Relaxed surfaces of CSiB5 (Cm)

Miller indices refer to the conventional cell with roughly a = 10.3 Å, b = 5.9 Å, c = 5.2 Å, beta = 131.0°. A slab's termination, or an adsorbate's site, needn't be the most stable one. Unless it was free, the lattice is the bulk crystal's, which may come from another functional.

A (22-1) slab (50 B, 10 C and 10 Si atoms), relaxed in r2SCAN with the first 28 atoms held:
70
Lattice="5.9303 0 0 2.8759 8.0103 0 0 0 26.1693" pbc="T T F"
B 1.55 2.887 10.827
C 4.295 2.954 10.764
B 2.978 1.886 10.864
B 3.91 4.607 10.907
B 5.91 6.875 10.9
C 5.763 0.117 10.99
B 2.05 4.669 10.956
Si 5.836 2.063 11.466
B 7.34 7.448 11.744
Si 4.215 7.459 11.722
B 3.063 0.468 11.835
B 2.88 3.421 11.843
B 5.035 5.589 11.784
B 6.856 5.691 11.763
B 4.496 6.336 13.318
C 7.241 6.404 13.255
B 3.981 0.046 13.399
B 2.121 0.108 13.447
B 5.981 2.315 13.391
B 5.925 5.336 13.356
C 2.779 3.567 13.481
Si 2.852 5.513 13.957
B 1.481 2.888 14.236
Si 4.286 2.898 14.213
B 5.106 1.028 14.276
B 0.996 1.131 14.254
B 6.01 3.918 14.326
B 5.826 6.871 14.334
B 4.744 3.149 7.87
B 3.132 3.445 8.312
C 4.094 7.445 8.335
B 7.409 7.695 8.322
B 5.076 1.317 8.377
B 1.067 0.978 8.467
C 5.634 4.465 8.517
B 2.912 6.554 8.661
Si 5.721 6.562 8.736
Si 7.245 3.932 9.117
B 2.164 2.106 9.18
B 3.922 2.21 9.322
B 5.827 0.111 9.416
B 4.396 4.023 9.416
B 2.958 5.046 9.4
B 5.995 0.778 15.848
C 1.381 1.847 15.765
B 4.564 1.782 15.84
B 6.94 3.516 15.878
B 5.075 3.56 15.913
B 2.963 5.783 15.872
C 5.73 7.018 15.945
Si 2.904 0.905 16.47
B 3.959 4.603 16.694
B 4.433 6.351 16.684
B 5.951 2.325 16.81
B 2.103 4.511 16.789
Si 7.217 6.386 16.776
B 3.042 7.377 16.791
C 4.409 5.374 18.117
B 3.119 4.344 18.274
B 3.931 6.946 18.327
C 5.881 2.602 18.441
B 8.059 7.06 18.441
B 3.069 1.42 18.507
B 7.632 5.333 18.461
Si 5.95 4.485 18.554
B 3.975 0.114 18.698
B 2.082 0.155 18.876
B 4.467 2.33 18.992
B 3.062 3.006 19.32
Si 1.405 1.952 19.555

A (010) slab (40 B, 8 C and 8 Si atoms), relaxed in r2SCAN:
56
Lattice="5.1761 0 0 -1.5762 7.7805 0 0 0 25.3889" pbc="T T F"
B 4.402 0.257 6.741
B -0.838 7.689 7.076
B 3.051 6.655 7.482
Si 4.261 1.736 7.983
B 1.738 3.709 7.984
Si -0.173 4.523 8.169
C 3.279 3.346 8.314
C -0.773 6.36 8.282
B 1.884 7.593 8.291
B 0.24 7.749 8.282
B 0.728 1.361 9.178
B 3.011 6.51 9.282
B 4.408 0.467 9.643
B 2.654 3.541 9.808
B 1.046 4.262 9.787
B -0.74 7.511 9.808
B 1.16 2.58 10.33
B 2.569 5.232 10.326
Si 3.244 0.749 11.184
B 0.081 3.731 11.22
Si 0.822 5.654 11.199
C 0.072 7.296 11.216
C 2.585 2.541 11.251
B 3.551 3.978 11.262
B 1.18 2.629 12.189
B 2.542 5.223 12.174
B 1.007 4.303 12.65
B -0.758 7.476 12.619
B 4.383 0.413 12.739
B 2.618 3.585 12.77
B 0.742 1.332 13.214
B 2.98 6.519 13.2
B 1.751 0.087 14.127
C -0.792 6.432 14.138
Si 4.199 1.764 14.19
C 3.448 3.406 14.173
Si -0.133 4.639 14.205
B 1.881 7.622 14.169
B 0.769 1.342 15.062
B 2.96 6.471 15.059
B 4.422 0.372 15.602
B 2.636 3.62 15.581
B -0.722 7.432 15.581
B 1.032 4.357 15.746
B 1.211 2.62 16.107
B 2.528 5.252 16.211
C 2.603 2.47 17.107
B 0.084 3.702 17.098
B 3.617 3.858 17.107
C -0.097 7.236 17.075
Si 3.204 0.633 17.22
Si 0.885 5.627 17.406
B 3.538 7.599 17.405
B 1.251 2.765 17.907
B 2.538 3.798 18.313
B 1.026 4.147 18.648

A (22-1) slab (50 B, 10 C and 10 Si atoms), relaxed in r2SCAN with the first 27 atoms held:
70
Lattice="5.9303 0 0 2.8759 8.0103 0 0 0 24.7646" pbc="T T F"
B 7.34 7.448 10.332
Si 4.215 7.459 10.309
B 3.063 0.468 10.422
B 2.88 3.421 10.43
B 5.035 5.589 10.372
B 6.856 5.691 10.35
C 7.241 6.404 11.843
B 5.925 5.336 11.943
B 4.496 6.336 11.906
B 3.981 0.046 11.986
B 2.121 0.108 12.034
B 5.981 2.315 11.979
C 2.779 3.567 12.069
Si 2.852 5.513 12.545
B 0.996 1.131 12.842
B 1.481 2.888 12.823
Si 4.286 2.898 12.8
B 5.106 1.028 12.863
B 6.01 3.918 12.914
B 5.826 6.871 12.922
C 1.382 1.844 14.334
B 5.996 0.776 14.435
B 4.567 1.776 14.397
B 6.927 3.496 14.478
B 5.068 3.558 14.526
B 2.997 5.765 14.47
C 5.726 7.017 14.56
C 4.028 7.44 7.048
B 0.88 0.98 7.103
B 5.018 1.127 7.219
B 2.965 3.451 7.239
B 7.389 7.523 7.179
C 5.593 4.74 7.251
B 2.868 6.482 7.32
Si 5.668 6.573 7.34
B 2.047 2.103 7.763
Si 7.084 4.008 7.758
B 3.94 2.226 7.874
B 4.399 4.03 7.923
B 2.93 5.005 8.035
B 8.715 7.983 8.157
B 2.977 1.879 9.444
B 1.535 2.868 9.367
C 4.275 2.945 9.408
B 5.965 6.909 9.414
B 2.023 4.636 9.553
B 3.886 4.593 9.555
C 5.743 0.151 9.734
Si 5.827 2.071 10.064
Si 2.894 0.915 15.072
B 3.958 4.585 15.3
B 4.441 6.342 15.251
Si 7.228 6.376 15.345
B 5.968 2.314 15.401
B 2.105 4.49 15.363
B 3.039 7.374 15.356
C 4.399 5.354 16.732
B 3.044 4.265 16.904
B 4.027 7.055 16.86
C 5.975 2.534 16.996
B 7.564 5.308 17.024
B 3.17 1.432 17.053
B 8.108 7.089 17.065
B 2.232 0.174 17.404
Si 5.882 4.342 17.406
B 4.214 0.296 17.553
B 3.112 5.81 17.622
B 4.622 1.976 17.667
B 3.239 2.915 17.843
Si 1.499 1.937 18.138

A (111) slab (50 B, 10 C and 10 Si atoms), relaxed in r2SCAN with the first 22 atoms held:
70
Lattice="5.9303 0 0 0.0341 7.8318 0 0 0 26.1665" pbc="T T F"
B 2.963 1.799 11.662
Si 1.268 2.758 11.973
B 4.394 2.776 11.956
B 3.91 4.537 12.043
B 5.925 7.091 12.007
Si 2.852 7.718 11.996
B 2.05 4.602 12.088
B 5.035 5.667 12.718
C 5.692 2.259 12.83
B 0.925 5.677 12.822
B 2.992 3.17 12.912
B 4.496 7.354 12.973
C 1.311 7.315 13.057
B 5.792 0.652 13.18
B 5.91 5.207 14.21
Si 5.765 3.295 14.544
B 1.41 6.184 14.505
Si 4.215 6.166 14.521
B 0.892 0.113 14.591
B 4.963 0.178 14.636
B 2.907 2.668 14.556
B 2.018 1.243 15.266
Si 1.47 3.663 6.558
B 3.936 5.436 6.992
B 2.278 5.457 6.981
B 0.073 0.2 7.105
Si 2.8 1.768 7.162
B 4.683 3.965 7.289
B 5.079 6.698 7.492
B 1.098 6.635 7.622
B 4.505 0.704 7.749
C 5.932 3.244 7.73
B 3.093 4.025 7.88
C 1.388 0.624 7.992
B 5.91 1.693 8.098
B 0.079 6.253 9.033
Si 4.24 7.183 9.286
Si 5.87 4.336 9.431
B 1.504 7.218 9.39
B 0.942 1.122 9.54
B 5.001 1.205 9.52
B 2.971 3.632 9.499
B 2.07 2.257 10.209
B 3.911 2.267 10.295
C 2.79 6.684 10.265
B 0.052 7.585 10.306
B 1.556 3.958 10.44
C 4.307 3.902 10.509
B 2.888 5.077 10.627
B 3.824 1.255 15.356
C 2.715 5.669 15.399
B 5.922 6.596 15.39
B 1.476 2.926 15.553
C 4.23 2.897 15.583
B 2.828 4.06 15.74
B 2.881 0.759 16.774
B 5.824 5.972 16.933
Si 1.126 1.705 17.115
B 4.36 1.67 17.089
B 3.92 3.499 17.161
B 1.983 3.592 17.23
Si 2.783 6.663 17.179
B 2.92 2.243 17.744
C 5.598 1.036 17.756
B 5.05 4.616 17.774
B 0.818 4.717 17.762
C 1.125 6.335 17.997
B 5.743 7.37 18.034
B 4.453 6.215 18.061
B 5.824 5.754 18.814

A (100) slab (30 B, 6 C and 6 Si atoms), relaxed in r2SCAN with the first 14 atoms held:
42
Lattice="5.1761 0 0 0 5.8776 0 0 0 24.6311" pbc="T T F"
B 2.726 1.999 10.75
C 4.139 2.939 10.821
B 2.726 3.878 10.75
Si 0.581 0 11.624
B 2.296 0.951 12.045
B 2.296 4.927 12.045
Si 4.76 2.939 12.631
B 0.762 1.426 12.974
B 0.762 4.451 12.974
B 3.29 0 13.299
B 5.008 0 13.525
B 2.364 1.528 13.687
B 2.364 4.35 13.687
C 3.193 2.939 13.881
C 0.61 0 6.912
B 5.003 1.118 7.225
B 5.003 4.759 7.225
Si 2.275 2.939 7.519
B 4.094 2.073 8.172
B 4.094 3.804 8.172
Si 1.372 0 8.778
B 2.573 1.539 9.034
B 2.573 4.339 9.034
B 5.106 2.939 9.452
B 1.654 2.939 9.589
B 4.155 1.407 9.808
B 4.155 4.471 9.808
C 4.983 0 10.005
B 0.921 0.929 14.642
B 0.921 4.948 14.642
C 2.35 0 14.735
Si 3.928 2.939 15.522
B 0.475 1.991 15.916
B 0.475 3.886 15.916
Si 2.959 0 16.651
B 4.154 1.598 16.99
B 4.154 4.28 16.99
B 1.435 2.939 17.111
B 3.108 2.939 17.354
B 0.644 1.338 17.503
B 0.644 4.539 17.503
C 1.312 0 17.581

A (001) slab (30 B, 6 C and 6 Si atoms), relaxed in r2SCAN with the first 16 atoms held:
42
Lattice="5.8776 0 0 2.9388 5.151 0 0 0 24.9931" pbc="T T F"
C 5.878 3.667 10.315
B 0.951 0.49 10.841
B 4.927 0.49 10.841
B 2.939 4.042 10.769
B 2.939 2.746 11.919
B 1.999 1.187 12.014
B 3.878 1.187 12.014
Si 5.878 3.583 12.317
C 2.939 0.207 13.035
B 1.513 2.553 12.982
B 4.365 2.553 12.982
B 1.411 0.964 13.725
B 4.466 0.964 13.725
Si 2.939 3.691 13.73
C 5.878 0.274 14.224
B 2.939 0.65 14.678
B 5.878 2.31 6.964
B 4.868 3.476 7.208
B 6.887 3.476 7.208
B 5.878 0.907 7.933
B 3.872 4.539 8.058
B 7.883 4.539 8.058
Si 2.939 1.837 8.564
B 1.412 0.755 9.042
B 4.466 0.755 9.042
C 2.939 3.61 9.164
Si 5.878 1.938 9.742
B 4.477 4.358 9.827
B 7.278 4.358 9.827
B 1.995 2.243 14.749
B 3.883 2.243 14.749
B 5.878 4.508 15.812
B 4.978 2.94 15.888
B 6.777 2.94 15.888
Si 5.878 0.213 16.251
B 4.453 4.246 16.909
B 7.303 4.246 16.909
C 5.878 1.938 16.978
B 1.542 2.592 17.491
B 4.335 2.592 17.491
Si 2.939 0.144 17.778
C 2.939 1.958 17.83

A (11-1) slab (60 B, 12 C and 12 Si atoms), relaxed in r2SCAN with the first 34 atoms held:
84
Lattice="5.9303 0 0 -0.1418 10.3933 0 0 0 25.4307" pbc="T T F"
B 2.997 1.086 10.7
B 2.926 6.282 10.7
B 2.052 4.729 10.86
B 3.872 4.829 10.89
B 1.981 9.926 10.86
B 3.801 10.026 10.89
C 5.726 2.141 11.38
C 5.655 7.338 11.38
Si 1.302 1.204 11.701
B 4.428 1.184 11.716
Si 1.231 6.4 11.701
B 4.357 6.38 11.716
B 2.941 3.754 12.118
B 2.87 8.951 12.118
B 3.026 2.044 12.289
B 2.955 7.241 12.289
C 4.258 4.74 12.542
C 4.187 9.936 12.542
B 1.513 4.65 12.564
B 1.442 9.847 12.564
Si 5.799 3.62 12.73
Si 5.728 8.817 12.73
B 3.944 0.924 13.46
B 2.084 0.956 13.532
B 3.873 6.121 13.46
B 2.013 6.152 13.532
B 2.843 4.632 13.712
B 2.772 9.829 13.712
B 0.014 2.919 14.541
B -0.057 8.115 14.541
B 5.07 1.366 14.7
B 0.96 1.466 14.73
B 4.999 6.562 14.7
B 0.889 6.662 14.73
B 0.204 4.523 6.693
B 1.596 5.315 6.667
B -0.024 2.968 7.203
Si 4.345 4.57 7.647
C 2.701 5.445 7.614
Si 4.305 9.658 7.715
C 2.818 0.084 7.855
B 1.354 4.32 8.059
B 1.43 9.649 8.095
B 0.061 1.793 8.302
B 0.042 7.121 8.406
B 0.106 0.133 8.541
B 0.045 5.419 8.515
B 4.57 2.832 8.561
C 1.297 2.845 8.737
B 4.505 7.955 8.68
C 1.242 8.064 8.686
Si 2.894 1.765 8.804
Si 2.8 7.014 8.883
B 4.981 4.32 9.648
B 0.879 4.267 9.707
B 0.827 9.451 9.693
B 4.904 9.494 9.684
B 5.831 2.778 9.866
B 5.737 8.021 9.928
C 2.768 3.947 15.21
C 2.695 9.123 15.238
B 1.459 3.033 15.514
B 1.406 8.169 15.501
Si 4.246 2.975 15.618
Si 4.23 8.229 15.735
B 0.066 0.444 15.88
B -0.002 5.584 16.026
B 0.026 9.158 16.005
B 0.046 3.857 16.163
C 1.439 1.482 16.274
C 1.362 6.498 16.305
B 4.487 6.4 16.459
B 4.544 1.197 16.552
Si 2.757 0.128 16.674
Si 2.84 5.347 16.688
B 0.098 6.861 17.235
B 1 2.778 17.273
B 0.187 1.171 17.471
B 5.137 2.69 17.48
B 0.26 8.441 17.558
B 0.775 10.009 17.734
B 2.105 3.621 18.176
B 4.067 3.622 18.339
B 3.045 4.69 18.682

A (10-1) slab (100 B, 20 C and 20 Si atoms), relaxed in r2SCAN with the first 46 atoms held:
140
Lattice="7.9385 0 0 0 11.7552 0 0 0 26.4026" pbc="T T F"
B 4.561 1.988 10.994
B 4.561 3.89 10.994
B 4.561 7.866 10.994
B 4.561 9.767 10.994
C 2.584 0 11.509
C 2.584 5.878 11.509
B 5.745 0.939 11.672
B 3.134 2.939 11.719
B 5.745 4.938 11.672
B 5.745 6.817 11.672
B 3.134 8.816 11.719
B 5.745 10.816 11.672
B 7.411 1.426 11.842
B 7.411 4.451 11.842
B 7.411 7.304 11.842
B 7.411 10.329 11.842
Si 0.831 0 11.933
Si 0.831 5.878 11.933
C 5.395 0 13.043
C 5.395 5.878 13.043
Si 3.497 0 13.292
B 6.394 1.528 13.271
B 6.394 4.35 13.271
Si 3.497 5.878 13.292
B 6.394 7.405 13.271
B 6.394 10.228 13.271
B 2.572 2.939 13.358
B 2.572 8.816 13.358
B 0.078 0.951 13.531
B 0.078 4.927 13.531
B 0.078 6.828 13.531
B 0.078 10.804 13.531
C 6.039 2.939 14.045
C 6.039 8.816 14.045
B 1.262 1.999 14.209
B 1.262 3.878 14.209
B 1.262 7.877 14.209
B 1.262 9.756 14.209
B 6.59 0 14.256
B 6.59 5.878 14.256
B 2.928 1.513 14.379
B 2.928 4.365 14.379
B 2.928 7.39 14.379
B 2.928 10.243 14.379
Si 4.287 2.939 14.47
Si 4.287 8.816 14.47
Si 2.82 10.591 7.346
C 6.546 5.876 8.025
C 6.575 11.695 7.969
B 7.446 1.336 8.131
B 7.455 7.277 8.226
B 7.433 10.341 8.179
B 3.454 8.895 8.321
Si 4.711 11.743 8.252
B 7.291 4.508 8.383
B 1.117 10.861 8.418
B 1.053 0.921 8.483
B 1.099 6.766 8.506
B 3.497 2.937 8.559
B 1.183 5.158 8.635
Si 4.844 5.913 8.577
C 7.061 8.803 8.834
C 7.093 2.972 8.852
B 2.229 1.951 9.109
B 2.237 3.924 9.102
B 2.235 7.861 9.129
B 3.92 7.452 9.246
B 2.235 9.781 9.232
B 7.694 0.008 9.258
B 3.964 1.494 9.277
B 3.971 4.356 9.299
B 7.696 5.898 9.332
Si 5.311 8.86 9.312
Si 5.36 2.904 9.368
B 3.946 10.281 9.372
C 1.92 2.932 10.501
C 1.91 8.802 10.535
B 2.932 1.397 10.738
Si 0.028 2.933 10.719
B 2.917 4.476 10.74
B 2.915 7.297 10.718
Si 0.007 8.812 10.705
B 2.941 10.365 10.779
B 7.077 11.741 10.843
B 7.048 5.87 10.879
C 0.913 2.932 15.585
C 0.927 8.823 15.583
B 1.896 1.407 15.806
Si 6.953 2.937 15.834
B 1.92 4.484 15.837
B 1.91 7.307 15.839
Si 6.97 8.821 15.816
B 1.894 10.351 15.771
B 6.008 0.006 15.932
B 6.055 5.864 15.93
B 3.517 1.965 16.048
B 3.537 9.787 16.013
B 3.533 3.898 16.063
B 3.542 7.859 16.051
C 1.567 5.908 16.633
C 1.508 11.73 16.554
B 4.711 4.952 16.744
B 4.723 6.799 16.722
B 4.704 10.797 16.719
B 4.658 0.91 16.757
B 2.133 2.921 16.788
B 2.188 8.886 16.763
B 6.328 1.444 16.934
B 6.382 4.432 16.938
B 6.394 7.318 16.899
B 6.371 10.307 16.93
Si 7.709 0.014 17.067
Si 7.765 5.87 17.125
C 4.264 11.639 18.112
C 4.396 5.894 18.156
B 5.321 7.457 18.314
B 5.255 10.156 18.344
B 5.289 1.63 18.366
B 1.625 2.867 18.4
B 5.284 4.303 18.367
B 1.684 9.133 18.38
Si 2.315 11.576 18.364
Si 2.482 5.898 18.541
B 7.033 7.045 18.609
B 6.937 1.006 18.7
B 7.003 4.758 18.669
B 6.924 10.798 18.687
C 4.637 8.79 18.821
C 4.651 2.944 18.89
B 5.597 0.011 19.048
B 5.8 5.901 19.025
B 3.271 8.531 19.13
B 0.16 9.697 19.111
B 0.36 8.076 19.226
B 0.304 1.958 19.297
B 0.325 3.804 19.271
B 1.922 7.705 19.383
B 1.812 1.353 19.463
B 1.852 4.313 19.481
Si 3.107 2.833 19.824
